Relaxed surfaces of Sb10Te3 (R-3m)

Miller indices refer to the conventional cell with roughly a = 4.3 Å, c = 77.7 Å. A slab's termination, or an adsorbate's site, needn't be the most stable one. Unless it was free, the lattice is the bulk crystal's, which may come from another functional.

A (0001) slab (10 Sb and 3 Te atoms), relaxed in r2SCAN+D4 with the first 7 atoms held:
13
Lattice="4.3157 0 0 -2.1578 3.7375 0 0 0 37.1863" pbc="T T F"
Sb 0 0 12.492
Sb 0 2.492 14.805
Sb 2.158 1.246 16.313
Sb 0 0 18.643
Sb 0 2.492 20.157
Te 2.158 1.246 22.758
Sb 0 0 24.443
Sb 0 0 7.121
Sb 0 2.492 8.635
Sb 2.158 1.246 10.987
Te 0 2.492 26.393
Sb 2.158 1.246 28.372
Te 0 0 30.032

A (0001) slab (10 Sb and 3 Te atoms), relaxed in r2SCAN+D4:
13
Lattice="4.3157 0 0 -2.1578 3.7375 0 0 0 37.4738" pbc="T T F"
Sb 0 0 7.081
Sb 0 2.492 8.596
Sb 2.158 1.246 10.967
Sb 0 0 12.478
Te 0 2.492 15.096
Sb 2.158 1.246 16.78
Te 0 0 18.737
Sb 0 2.492 20.694
Te 2.158 1.246 22.378
Sb 0 0 24.996
Sb 0 2.492 26.507
Sb 2.158 1.246 28.878
Sb 0 0 30.393

A (1 0 -1 13) slab (40 Sb and 12 Te atoms), relaxed in r2SCAN+D4 with the first 26 atoms held:
52
Lattice="4.3157 0 0 -2.1578 30.2145 0 0 0 24.1301" pbc="T T F"
Sb 2.158 7.275 10.295
Sb 2.158 11.856 10.338
Te 2.158 25.802 10.337
Sb 2.158 16.418 10.393
Sb 2.158 20.993 10.44
Te 0 0 10.487
Sb 2.158 2.321 10.489
Sb 0 9.222 10.535
Sb 0 27.893 10.486
Te 0 4.412 10.638
Sb 0 13.797 10.582
Sb 0 18.358 10.637
Sb 0 22.939 10.68
Sb 0 9.279 13.45
Sb 0 13.859 13.493
Sb 0 18.421 13.549
Te 0 27.806 13.493
Te 2.158 2.003 13.643
Sb 0 4.325 13.644
Sb 0 22.996 13.595
Sb 2.158 29.896 13.641
Sb 2.158 11.225 13.69
Sb 2.158 15.8 13.737
Te 2.158 6.415 13.793
Sb 2.158 20.362 13.792
Sb 2.158 24.943 13.835
Sb 2.158 11.525 7.45
Te 0 23.621 7.374
Sb -0.001 0.106 7.458
Sb 2.158 6.878 7.478
Sb 0 9.644 7.538
Sb 2.158 16.104 7.503
Sb 2.158 25.588 7.455
Te -0.001 28.103 7.499
Te 2.158 2.229 7.551
Sb 0 4.942 7.605
Sb 0 14.228 7.575
Sb 0.001 18.835 7.619
Sb 2.158 20.717 7.557
Sb -0.001 13.383 16.511
Sb 0 27.276 16.525
Te 0.001 4.115 16.631
Sb 2.157 11.501 16.573
Sb 2.158 16.114 16.627
Sb 0 17.99 16.555
Sb 0 22.574 16.592
Te 2.158 29.989 16.58
Sb 2.159 1.897 16.672
Sb 2.158 6.63 16.675
Sb 2.158 20.693 16.68
Sb 2.158 25.34 16.652
Te 0 8.597 16.756

A (1 0 -1 10) slab (80 Sb and 24 Te atoms), relaxed in r2SCAN+D4 with the first 38 atoms held:
104
Lattice="8.6314 0 0 0 28.387 0 0 0 27.7133" pbc="T T F"
Sb 2.158 10.8 11.571
Sb 6.474 10.8 11.571
Sb 0 13.439 11.668
Sb 4.316 13.439 11.668
Sb 2.158 15.341 12.125
Sb 6.474 15.341 12.125
Sb 0 17.967 12.23
Sb 4.316 17.967 12.23
Sb 2.158 19.868 12.687
Sb 6.474 19.868 12.687
Sb 0 22.508 12.784
Sb 4.316 22.508 12.784
Sb 2.158 24.416 13.239
Sb 6.474 24.416 13.239
Te 0 27.3 13.217
Te 4.316 27.3 13.217
Sb 2.158 0.974 13.597
Sb 6.474 0.974 13.597
Te 0 3.281 13.857
Te 4.316 3.281 13.857
Sb 2.158 5.587 14.116
Sb 6.474 5.587 14.116
Te 0 7.649 14.496
Te 4.316 7.649 14.496
Sb 2.158 10.532 14.474
Sb 6.474 10.532 14.474
Sb 0 12.44 14.929
Sb 4.316 12.44 14.929
Sb 2.158 15.08 15.026
Sb 6.474 15.08 15.026
Sb 0 16.982 15.484
Sb 4.316 16.982 15.484
Sb 2.158 19.607 15.588
Sb 6.474 19.607 15.588
Sb 0 21.509 16.046
Sb 4.316 21.509 16.046
Sb 2.158 24.149 16.143
Sb 6.474 24.149 16.143
Te 0 28.019 7.256
Sb 2.051 1.779 7.473
Sb 6.581 1.779 7.473
Te 0 3.74 7.581
Te 4.316 4.01 7.758
Sb 2.152 6.884 8.145
Sb 6.48 6.884 8.145
Sb 0 8.821 8.383
Sb 4.316 8.77 8.384
Sb 2.162 11.534 8.62
Sb 6.469 11.534 8.62
Sb 0 13.409 8.757
Sb 4.316 13.418 8.755
Sb 2.159 16.093 9.183
Sb 6.473 16.093 9.183
Sb 0 17.966 9.321
Sb 4.316 17.966 9.32
Sb 2.158 20.661 9.734
Sb 6.474 20.661 9.734
Sb 0 22.534 9.884
Sb 4.316 22.536 9.883
Te 2.162 25.4 9.937
Te 6.469 25.4 9.937
Sb 0 27.39 10.112
Sb 4.316 27.261 10.262
Te 2.151 1.493 10.49
Te 6.481 1.493 10.49
Sb 4.316 3.833 10.577
Sb 0 3.664 10.801
Te 2.139 5.943 10.902
Te 6.492 5.943 10.902
Sb 0 8.857 11.248
Sb 4.316 8.83 11.287
Sb 0 26.118 16.427
Sb 4.316 26.091 16.466
Te 2.177 0.618 16.812
Te 6.455 0.618 16.812
Sb 4.316 2.897 16.912
Sb 0 2.728 17.137
Te 2.165 5.068 17.223
Te 6.466 5.068 17.223
Sb 0 7.687 17.451
Sb 4.316 7.558 17.602
Te 2.153 9.548 17.777
Te 6.478 9.548 17.777
Sb 0 12.412 17.83
Sb 4.316 12.414 17.829
Sb 2.158 14.287 17.98
Sb 6.473 14.287 17.98
Sb 0 16.982 18.394
Sb 4.316 16.982 18.392
Sb 2.157 18.855 18.53
Sb 6.474 18.855 18.53
Sb 0 21.53 18.959
Sb 4.316 21.539 18.956
Sb 2.154 23.415 19.093
Sb 6.478 23.415 19.093
Sb 4.316 26.127 19.33
Sb 0 26.178 19.329
Sb 2.164 28.064 19.569
Sb 6.467 28.064 19.569
Te 0 2.552 19.956
Te 4.316 2.821 20.132
Sb 2.265 4.782 20.241
Sb 6.367 4.782 20.241
Te 4.316 6.929 20.457
